Relaxed structures from a DFT study of a neutral C atom on Ge's site in H-covered Ge(111)

They can include metastable forms and reference structures, such as a clean host or a free molecule. Learned potentials proposed many of the starting structures, and made any amorphous part.

A slab (CGe107H18), relaxed in r2SCAN+rVV10 with the first 27 atoms held:
126
Lattice="12.0007 0 0 -6.0004 10.3929 0 0 0 32.5" pbc="T T F"
H 0 2.309 6
H 4 2.309 6
H 8.001 2.309 6
H -2 5.774 6
H 2 5.774 6
H 6 5.774 6
H -4 9.238 6
H 0 9.238 6
H 4 9.238 6
Ge 0 2.309 7.54
Ge 4 2.309 7.54
Ge 8.001 2.309 7.54
Ge -2 5.774 7.54
Ge 2 5.774 7.54
Ge 6 5.774 7.54
Ge -4 9.238 7.54
Ge 0 9.238 7.54
Ge 4 9.238 7.54
Ge 2 1.155 8.357
Ge 6 1.155 8.357
Ge 10.001 1.155 8.357
Ge 0 4.619 8.357
Ge 4 4.619 8.357
Ge 8.001 4.619 8.357
Ge -2 8.083 8.357
Ge 2 8.083 8.357
Ge 6 8.083 8.357
Ge 2.003 1.153 10.793
Ge 6.003 1.153 10.797
Ge 10.004 1.153 10.797
Ge 0.002 4.617 10.794
Ge 4.004 4.617 10.794
Ge 8.003 4.618 10.797
Ge -1.998 8.082 10.793
Ge 2.003 8.082 10.794
Ge 6.003 8.082 10.793
Ge -1.995 3.462 11.615
Ge 2.005 3.461 11.609
Ge 6.005 3.462 11.615
Ge -3.996 6.929 11.612
Ge 0.004 6.926 11.609
Ge 4.005 6.926 11.609
Ge -5.993 10.389 11.612
Ge -1.998 10.389 11.612
Ge 2.005 10.39 11.615
Ge -1.992 3.461 14.064
Ge 2.007 3.459 14.055
Ge 6.007 3.46 14.064
Ge -3.993 6.93 14.06
Ge 0.006 6.925 14.055
Ge 4.009 6.925 14.055
Ge -5.988 10.386 14.06
Ge -1.998 10.386 14.06
Ge 2.007 10.388 14.064
Ge 0.012 2.3 14.875
Ge 4.006 2.3 14.874
Ge 8.01 2.304 14.88
Ge -1.993 5.773 14.875
Ge 2.009 5.769 14.866
Ge 6.011 5.773 14.874
Ge -3.991 9.233 14.902
Ge 0.004 9.233 14.875
Ge 4.014 9.232 14.875
Ge 0.015 2.296 17.322
Ge 4.009 2.296 17.322
Ge 8.012 2.303 17.328
Ge -1.992 5.773 17.322
Ge 2.012 5.767 17.311
Ge 6.016 5.773 17.322
Ge 0.005 9.232 17.322
Ge 4.019 9.232 17.322
Ge -3.989 9.231 17.365
Ge 6.012 1.146 18.141
Ge 10.016 1.146 18.141
Ge 0.009 4.609 18.114
Ge 4.018 4.609 18.114
Ge 8.014 4.614 18.141
Ge 2.013 8.08 18.114
Ge 2.013 1.155 18.175
Ge -1.979 8.072 18.175
Ge 6.007 8.072 18.175
Ge 6.015 1.145 20.588
Ge 10.018 1.145 20.588
Ge 2.016 1.157 20.637
Ge 0.012 4.607 20.55
Ge 4.019 4.608 20.55
Ge 8.016 4.612 20.588
Ge -1.972 8.067 20.637
Ge 2.017 8.079 20.55
Ge 6.007 8.069 20.637
Ge -1.981 3.456 21.395
Ge 2.018 3.495 21.398
Ge 6.015 3.456 21.397
Ge -3.982 6.912 21.435
Ge 0.055 6.897 21.399
Ge 3.982 6.898 21.398
Ge -5.989 10.387 21.437
Ge -1.976 10.386 21.435
Ge 2.017 10.38 21.395
Ge -1.985 3.451 23.835
Ge 6.022 3.452 23.837
Ge 2.019 3.742 23.832
Ge 0.272 6.771 23.832
Ge 3.77 6.773 23.832
Ge 2.019 10.387 23.835
Ge -3.98 6.909 23.88
Ge -5.989 10.386 23.882
Ge -1.973 10.385 23.88
C 2.024 5.76 24.353
Ge 8.021 2.298 24.622
Ge 0.059 2.385 24.616
Ge 3.981 2.38 24.615
Ge -1.883 5.751 24.615
Ge 5.93 5.755 24.615
Ge 0.078 9.148 24.615
Ge 3.964 9.149 24.616
Ge -3.979 9.226 24.646
H 2.024 5.76 25.451
H 8.025 2.296 26.164
H 0.042 2.397 26.161
H 4.002 2.392 26.16
H -1.88 5.726 26.16
H 5.93 5.731 26.16
H -3.976 9.224 26.189
H 0.101 9.158 26.16
H 3.946 9.158 26.161

A slab (CGe107H18), relaxed in r2SCAN+rVV10 with the first 27 atoms held:
126
Lattice="12.0007 0 0 -6.0004 10.3929 0 0 0 32.5" pbc="T T F"
H 0 2.309 6
H 4 2.309 6
H 8.001 2.309 6
H -2 5.774 6
H 2 5.774 6
H 6 5.774 6
H -4 9.238 6
H 0 9.238 6
H 4 9.238 6
Ge 0 2.309 7.54
Ge 4 2.309 7.54
Ge 8.001 2.309 7.54
Ge -2 5.774 7.54
Ge 2 5.774 7.54
Ge 6 5.774 7.54
Ge -4 9.238 7.54
Ge 0 9.238 7.54
Ge 4 9.238 7.54
Ge 2 1.155 8.357
Ge 6 1.155 8.357
Ge 10.001 1.155 8.357
Ge 0 4.619 8.357
Ge 4 4.619 8.357
Ge 8.001 4.619 8.357
Ge -2 8.083 8.357
Ge 2 8.083 8.357
Ge 6 8.083 8.357
Ge 2.003 1.153 10.794
Ge 6.003 1.153 10.794
Ge 10.004 1.153 10.794
Ge 0.003 4.618 10.794
Ge 4.003 4.617 10.794
Ge 8.003 4.619 10.796
Ge -1.999 8.081 10.796
Ge 2.003 8.081 10.794
Ge 6.005 8.081 10.796
Ge -1.995 3.462 11.611
Ge 2.005 3.462 11.609
Ge 6.005 3.462 11.611
Ge -3.996 6.926 11.624
Ge 0.004 6.926 11.611
Ge 4.005 6.926 11.611
Ge -5.995 10.39 11.611
Ge -1.996 10.39 11.611
Ge 2.005 10.39 11.608
Ge -1.992 3.46 14.058
Ge 2.007 3.46 14.055
Ge 6.007 3.46 14.058
Ge -3.993 6.924 14.079
Ge 0.008 6.924 14.058
Ge 4.007 6.924 14.058
Ge -5.993 10.389 14.058
Ge -1.993 10.389 14.058
Ge 2.007 10.389 14.054
Ge 0.01 2.305 14.874
Ge 4.008 2.305 14.874
Ge 8.009 2.304 14.871
Ge -1.984 5.765 14.886
Ge 2.009 5.767 14.874
Ge 6.002 5.765 14.886
Ge -3.991 9.241 14.886
Ge 0.009 9.233 14.871
Ge 4.009 9.233 14.871
Ge 0.013 2.303 17.322
Ge 4.011 2.303 17.322
Ge 8.012 2.302 17.318
Ge -1.976 5.76 17.338
Ge 2.012 5.766 17.322
Ge 6 5.76 17.338
Ge -3.988 9.245 17.337
Ge 0.013 9.232 17.318
Ge 4.011 9.232 17.318
Ge 6.013 1.147 18.134
Ge 10.014 1.147 18.134
Ge 8.014 4.61 18.132
Ge -1.986 8.076 18.132
Ge 2.014 8.076 18.134
Ge 6.013 8.076 18.131
Ge 2.014 1.168 18.164
Ge 0.033 4.6 18.164
Ge 3.995 4.601 18.164
Ge 6.013 1.147 20.58
Ge 10.02 1.147 20.579
Ge 2.016 1.174 20.621
Ge 0.041 4.595 20.621
Ge 3.992 4.596 20.621
Ge 8.017 4.611 20.573
Ge -1.985 8.073 20.573
Ge 2.017 8.07 20.579
Ge 6.019 8.073 20.572
Ge -1.985 3.46 21.387
Ge 6.021 3.461 21.388
Ge -3.982 6.918 21.388
Ge 0.011 6.918 21.387
Ge 4.026 6.918 21.387
Ge -5.978 10.376 21.387
Ge -1.986 10.377 21.388
Ge 2.018 10.383 21.388
Ge 2.018 3.454 21.573
C 2.017 3.454 23.595
Ge 0.066 0.046 23.822
Ge 3.977 0.048 23.823
Ge -1.909 3.459 23.822
Ge 5.947 3.461 23.823
Ge 3.993 6.848 23.823
Ge -3.979 6.916 23.826
Ge 0.05 6.852 23.822
Ge 2.021 10.381 23.828
Ge 0.351 2.485 24.378
Ge 3.691 2.488 24.378
Ge 2.023 5.382 24.378
Ge 8.022 2.295 24.609
Ge -1.979 5.762 24.604
Ge 6.027 5.762 24.606
Ge -3.977 9.221 24.606
Ge 0.024 9.226 24.609
Ge 4.022 9.226 24.609
H 0.555 2.603 25.905
H 3.489 2.605 25.906
H 2.023 5.146 25.905
H -1.975 5.759 26.146
H 6.026 5.759 26.148
H -3.975 9.224 26.148
H 8.026 2.292 26.153
H 0.028 9.225 26.153
H 4.023 9.225 26.153

A slab (CGe107H18), relaxed in r2SCAN+rVV10 with the first 27 atoms held:
126
Lattice="12.0007 0 0 -6.0004 10.3929 0 0 0 32.5" pbc="T T F"
H 0 2.309 6
H 4 2.309 6
H 8.001 2.309 6
H -2 5.774 6
H 2 5.774 6
H 6 5.774 6
H -4 9.238 6
H 0 9.238 6
H 4 9.238 6
Ge 0 2.309 7.54
Ge 4 2.309 7.54
Ge 8.001 2.309 7.54
Ge -2 5.774 7.54
Ge 2 5.774 7.54
Ge 6 5.774 7.54
Ge -4 9.238 7.54
Ge 0 9.238 7.54
Ge 4 9.238 7.54
Ge 2 1.155 8.357
Ge 6 1.155 8.357
Ge 10.001 1.155 8.357
Ge 0 4.619 8.357
Ge 4 4.619 8.357
Ge 8.001 4.619 8.357
Ge -2 8.083 8.357
Ge 2 8.083 8.357
Ge 6 8.083 8.357
Ge 2.003 1.153 10.792
Ge 6.002 1.154 10.795
Ge 10.004 1.154 10.795
Ge 0.002 4.618 10.792
Ge 4.004 4.618 10.792
Ge 8.003 4.623 10.797
Ge -2.002 8.079 10.797
Ge 2.003 8.081 10.795
Ge 6.008 8.079 10.797
Ge -1.997 3.464 11.609
Ge 2.004 3.462 11.604
Ge 6.006 3.464 11.609
Ge -3.996 6.926 11.643
Ge 0.002 6.926 11.609
Ge 4.007 6.926 11.609
Ge -5.994 10.388 11.609
Ge -1.997 10.388 11.609
Ge 2.005 10.39 11.607
Ge 2.008 3.46 14.048
Ge -1.995 3.462 14.055
Ge 6.009 3.462 14.055
Ge -3.993 6.924 14.11
Ge 0.005 6.925 14.055
Ge 4.01 6.925 14.055
Ge -5.992 10.386 14.055
Ge -1.994 10.386 14.055
Ge 2.007 10.389 14.052
Ge 0.007 2.303 14.857
Ge 4.011 2.303 14.857
Ge 8.009 2.304 14.869
Ge -1.976 5.76 14.905
Ge 2.009 5.77 14.857
Ge 5.994 5.76 14.905
Ge 0.01 9.234 14.869
Ge 4.008 9.234 14.869
Ge -3.992 9.25 14.905
Ge 0.012 2.302 17.299
Ge 4.011 2.303 17.299
Ge 8.012 2.3 17.315
Ge 2.013 5.767 17.299
Ge 0.014 9.233 17.315
Ge 4.01 9.233 17.315
Ge -1.963 5.752 17.365
Ge 5.989 5.753 17.366
Ge -3.988 9.258 17.366
Ge 6.01 1.149 18.131
Ge 10.016 1.148 18.129
Ge 8.015 4.608 18.132
Ge -1.984 8.077 18.132
Ge 2.013 8.073 18.129
Ge 6.011 8.077 18.134
Ge 2.013 1.2 18.171
Ge 0.062 4.583 18.171
Ge 3.968 4.585 18.171
Ge 6.018 1.144 20.577
Ge 10.014 1.144 20.576
Ge 2.016 1.44 20.633
Ge 0.273 4.461 20.632
Ge 3.761 4.463 20.633
Ge 8.017 4.61 20.568
Ge -1.984 8.073 20.568
Ge 2.016 8.077 20.576
Ge 6.016 8.074 20.57
C 2.021 3.452 21.266
Ge 0.047 0.047 21.38
Ge 3.988 0.044 21.378
Ge -1.917 3.451 21.378
Ge 5.956 3.453 21.378
Ge -3.982 6.918 21.387
Ge 0.053 6.863 21.378
Ge 3.983 6.864 21.38
Ge 2.018 10.383 21.39
Ge 2.019 3.453 23.291
Ge -1.979 3.452 23.814
Ge 6.02 3.453 23.814
Ge -3.979 6.916 23.829
Ge 0.021 6.916 23.814
Ge 4.021 6.916 23.817
Ge -5.979 10.381 23.817
Ge -1.981 10.382 23.814
Ge 2.02 10.381 23.83
Ge 0.114 2.35 24.398
Ge 3.928 2.351 24.397
Ge 2.022 5.655 24.398
Ge 8.022 2.296 24.608
Ge -1.973 5.758 24.601
Ge 6.019 5.759 24.603
Ge -3.978 9.229 24.603
Ge 0.022 9.226 24.608
Ge 4.02 9.227 24.61
H 0.424 2.53 25.898
H 3.624 2.527 25.898
H 2.022 5.297 25.898
H -1.966 5.754 26.143
H 6.018 5.755 26.145
H -3.975 9.232 26.145
H 8.025 2.306 26.15
H 0.015 9.219 26.15
H 4.032 9.22 26.152

A slab (CGe107H18), relaxed in r2SCAN+rVV10 with the first 27 atoms held:
126
Lattice="12.0007 0 0 -6.0004 10.3929 0 0 0 32.5" pbc="T T F"
H 0 2.309 6
H 4 2.309 6
H 8.001 2.309 6
H -2 5.774 6
H 2 5.774 6
H 6 5.774 6
H -4 9.238 6
H 0 9.238 6
H 4 9.238 6
Ge 0 2.309 7.54
Ge 4 2.309 7.54
Ge 8.001 2.309 7.54
Ge -2 5.774 7.54
Ge 2 5.774 7.54
Ge 6 5.774 7.54
Ge -4 9.238 7.54
Ge 0 9.238 7.54
Ge 4 9.238 7.54
Ge 2 1.155 8.357
Ge 6 1.155 8.357
Ge 10.001 1.155 8.357
Ge 0 4.619 8.357
Ge 4 4.619 8.357
Ge 8.001 4.619 8.357
Ge -2 8.083 8.357
Ge 2 8.083 8.357
Ge 6 8.083 8.357
Ge 2.002 1.154 10.793
Ge 6.003 1.153 10.79
Ge 10.004 1.154 10.793
Ge 0.003 4.617 10.791
Ge 4.002 4.618 10.793
Ge 8.005 4.618 10.793
Ge -1.997 8.08 10.793
Ge 2.003 8.081 10.793
Ge 6.004 8.081 10.812
Ge 0.005 0.008 11.624
Ge -1.993 3.463 11.609
Ge 2.003 3.463 11.609
Ge 6.005 3.462 11.604
Ge -3.986 6.92 11.624
Ge 0.005 6.923 11.609
Ge 3.996 6.921 11.624
Ge -1.995 10.39 11.604
Ge 2.004 10.391 11.603
Ge 6.007 3.459 14.047
Ge -1.992 10.389 14.047
Ge 2.006 10.389 14.047
Ge 0.008 0.018 14.077
Ge -1.99 3.461 14.056
Ge 2.004 3.462 14.056
Ge -3.973 6.913 14.078
Ge 0.008 6.922 14.056
Ge 3.989 6.913 14.077
Ge 0.009 2.339 14.915
Ge 4.008 2.305 14.861
Ge 8.009 2.304 14.861
Ge -1.96 5.751 14.915
Ge 1.979 5.751 14.915
Ge 6.01 5.768 14.857
Ge -3.991 9.233 14.857
Ge 0.009 9.233 14.86
Ge 4.009 9.233 14.857
Ge 4.008 2.305 17.304
Ge 8.015 2.304 17.303
Ge 6.012 5.77 17.295
Ge -3.991 9.23 17.295
Ge 0.012 9.228 17.303
Ge 4.016 9.229 17.294
Ge 0.011 2.352 17.384
Ge -1.946 5.742 17.384
Ge 1.969 5.743 17.384
Ge 2.008 1.141 18.106
Ge 6.014 1.147 18.107
Ge 10.019 1.14 18.105
Ge 4.017 4.619 18.106
Ge 8.01 4.618 18.106
Ge -1.995 8.075 18.106
Ge 2.022 8.075 18.105
Ge 6.014 8.075 18.111
Ge 0.013 4.611 18.44
Ge 6.017 1.145 20.548
Ge 1.976 1.197 20.538
Ge 10.059 1.196 20.537
C 0.013 4.611 20.52
Ge 3.952 4.618 20.538
Ge 8.079 4.617 20.538
Ge -1.959 8.016 20.538
Ge 1.994 8.012 20.537
Ge 6.018 8.073 20.553
Ge -1.714 3.608 21.217
Ge 1.748 3.61 21.218
Ge 0.019 6.608 21.217
Ge 6.018 3.459 21.347
Ge -1.986 10.38 21.347
Ge 2.024 10.379 21.347
Ge -3.982 6.918 21.361
Ge 4.021 6.918 21.362
Ge -5.981 10.38 21.362
Ge -1.917 3.488 23.675
Ge 1.954 3.491 23.675
Ge 0.021 6.844 23.674
Ge 6.02 3.462 23.777
Ge -3.975 6.914 23.803
Ge 4.018 6.914 23.804
Ge -5.979 10.385 23.804
Ge -1.988 10.377 23.777
Ge 2.03 10.376 23.777
Ge 3.974 2.324 24.461
Ge 8.066 2.323 24.462
Ge 0.021 9.174 24.462
Ge 0.021 2.31 24.561
Ge -1.965 5.753 24.56
Ge 2.01 5.756 24.561
Ge 6.023 5.761 24.582
Ge -3.978 9.224 24.582
Ge 4.023 9.225 24.583
H 3.854 2.394 25.999
H 8.192 2.393 25.999
H 0.023 9.03 25.999
H 0.024 2.348 26.102
H -1.93 5.733 26.101
H 1.978 5.734 26.101
H 6.026 5.744 26.124
H -3.962 9.231 26.124
H 4.012 9.231 26.125

A slab (CGe107H18), relaxed in r2SCAN+rVV10 with the first 27 atoms held:
126
Lattice="12.0007 0 0 -6.0004 10.3929 0 0 0 32.5" pbc="T T F"
H 0 2.309 6
H 4 2.309 6
H 8.001 2.309 6
H -2 5.774 6
H 2 5.774 6
H 6 5.774 6
H -4 9.238 6
H 0 9.238 6
H 4 9.238 6
Ge 0 2.309 7.54
Ge 4 2.309 7.54
Ge 8.001 2.309 7.54
Ge -2 5.774 7.54
Ge 2 5.774 7.54
Ge 6 5.774 7.54
Ge -4 9.238 7.54
Ge 0 9.238 7.54
Ge 4 9.238 7.54
Ge 2 1.155 8.357
Ge 6 1.155 8.357
Ge 10.001 1.155 8.357
Ge 0 4.619 8.357
Ge 4 4.619 8.357
Ge 8.001 4.619 8.357
Ge -2 8.083 8.357
Ge 2 8.083 8.357
Ge 6 8.083 8.357
Ge 2.002 1.193 10.825
Ge 6 1.155 10.784
Ge 10.006 1.154 10.784
Ge 0.037 4.598 10.825
Ge 3.968 4.598 10.825
Ge 8.003 4.62 10.78
Ge -1.999 8.081 10.78
Ge 2.003 8.079 10.784
Ge 6.006 8.08 10.779
Ge -1.994 3.47 11.577
Ge 6.003 3.471 11.578
Ge -3.995 6.926 11.586
Ge -0.002 6.92 11.577
Ge 4.012 6.92 11.576
Ge -5.987 10.387 11.576
Ge -2.005 10.388 11.577
Ge 2.004 10.391 11.584
Ge 2.004 3.462 11.88
Ge 0.05 0.05 14.007
Ge 3.966 0.051 14.008
Ge -1.927 3.466 14.008
C 2.004 3.462 13.978
Ge 5.939 3.468 14.009
Ge -3.992 6.924 14.023
Ge 0.035 6.864 14.008
Ge 3.982 6.86 14.007
Ge 2.008 10.388 14.021
Ge 0.279 2.459 14.695
Ge 3.738 2.461 14.696
Ge 2.01 5.458 14.695
Ge 8.009 2.309 14.815
Ge -1.99 5.768 14.821
Ge 6.012 5.769 14.823
Ge -3.99 9.231 14.823
Ge 0.005 9.231 14.815
Ge 4.015 9.23 14.814
Ge 0.074 2.337 17.173
Ge 3.947 2.34 17.173
Ge 8.012 2.309 17.248
Ge 2.013 5.696 17.173
Ge 0.006 9.229 17.248
Ge 4.02 9.227 17.247
Ge -1.982 5.763 17.264
Ge 6.01 5.764 17.265
Ge -3.987 9.235 17.265
Ge 5.976 1.169 17.99
Ge 10.05 1.167 17.99
Ge 2.014 8.035 17.989
Ge 2.013 1.153 18.076
Ge 0.022 4.607 18.076
Ge 4.008 4.609 18.076
Ge 8.016 4.614 18.073
Ge -1.988 8.073 18.074
Ge 6.018 8.074 18.074
Ge 2.016 1.149 20.517
Ge 5.991 1.161 20.451
Ge 10.042 1.16 20.451
Ge 0.02 4.608 20.518
Ge 4.014 4.608 20.517
Ge 8.018 4.611 20.516
Ge 2.017 8.045 20.451
Ge -1.984 8.073 20.516
Ge 6.019 8.073 20.516
Ge 2.018 10.383 21.213
Ge -1.98 3.451 21.32
Ge 2.018 3.454 21.341
Ge 6.017 3.452 21.32
Ge -3.981 6.918 21.334
Ge 0.022 6.918 21.32
Ge 4.015 6.919 21.32
Ge -5.984 10.385 21.32
Ge -1.981 10.385 21.32
Ge 2.02 10.382 23.665
Ge -1.978 3.449 23.761
Ge 6.019 3.449 23.76
Ge 2.021 3.453 23.782
Ge -3.98 6.917 23.773
Ge 0.025 6.918 23.761
Ge 4.016 6.918 23.76
Ge -5.983 10.385 23.76
Ge -1.977 10.385 23.76
Ge 8.022 2.278 24.511
Ge -1.975 5.76 24.543
Ge 6.018 5.76 24.543
Ge -3.979 9.23 24.543
Ge 0.038 9.236 24.511
Ge 4.005 9.236 24.511
Ge 0.019 2.296 24.555
Ge 4.025 2.296 24.555
Ge 2.022 5.765 24.555
H 8.025 2.215 26.052
H 0.012 2.288 26.097
H 4.037 2.289 26.097
H -1.962 5.752 26.086
H 2.025 5.775 26.097
H 6.01 5.753 26.086
H -3.977 9.241 26.086
H 0.095 9.265 26.052
H 3.954 9.265 26.052
